Relaxed structures: Fm-3m AgCl(100) on I4/mmm Sr3Ti2O7(001)

1 cell of AgCl(100) on 1 of Sr3Ti2O7(001), with [01-1] along [010]; the film is strained by +0.1% and +0.1% in the plane and +0.1% along its normal. The learned potential PET-MAD placed the film on the substrate, for up to three pairs of terminations. DFT then relaxed up to 6 Å on each side of the interface, with the rest of the substrate held and the rest of the film rigid, and the same atoms of each slab alone.

The interface (8 Ag, 8 Cl, 14 O, 6 Sr and 4 Ti atoms), relaxed in r2SCAN+rVV10:
40
Lattice="3.896 0 0 0 3.896 0 0 0 53.76" pbc="T T F"
O 3.892 3.893 6.907
Sr 1.956 1.951 7.108
Ti 0.005 0.002 8.816
O 3.895 1.946 8.856
O 1.947 3.894 8.856
Sr 1.953 1.949 10.838
O 3.894 3.894 10.824
Ti 0 0 12.793
O 1.948 0 12.764
O 0 1.948 12.764
Sr 1.948 1.948 14.561
O 0 0 14.75
O 1.948 1.948 17.036
Sr 0 0 17.225
O 1.948 0 19.022
O 0 1.948 19.022
Ti 1.948 1.948 18.993
Sr 3.895 0.001 20.965
O 1.95 1.948 20.968
O 1.95 0.001 22.919
O 0.002 1.949 22.919
Ti 1.947 1.95 22.952
Sr 0.001 0.003 24.703
O 1.951 1.947 24.883
Ag 1.961 1.946 27.256
Cl 0.013 3.893 27.586
Cl 1.968 1.944 30.172
Ag 0.015 0.005 30.299
Ag 2.014 1.872 32.982
Cl 0.066 3.82 32.982
Cl 2.014 1.872 35.735
Ag 0.066 3.82 35.735
Ag 2.014 1.872 38.488
Cl 0.066 3.82 38.488
Cl 2.014 1.872 41.24
Ag 0.066 3.82 41.24
Cl 0.094 3.836 43.956
Ag 2.043 1.884 44.085
Ag 0.08 3.833 46.652
Cl 2.028 1.89 46.861

The strained slab of Fm-3m AgCl(100) alone (8 Ag and 8 Cl atoms), relaxed in r2SCAN+rVV10:
16
Lattice="3.896 0 0 0 3.896 0 0 0 33.6" pbc="T T F"
Cl 0.022 0.617 7.074
Ag 1.959 2.669 7.418
Ag 0.071 3.779 9.773
Cl 2.018 1.841 9.977
Ag 2.032 1.841 12.672
Cl 0.084 3.789 12.672
Cl 2.032 1.841 15.425
Ag 0.084 3.789 15.425
Ag 2.032 1.841 18.178
Cl 0.084 3.789 18.178
Cl 2.032 1.841 20.93
Ag 0.084 3.789 20.93
Cl 0.113 3.806 23.646
Ag 2.061 1.854 23.775
Ag 0.098 3.803 26.342
Cl 2.046 1.86 26.551
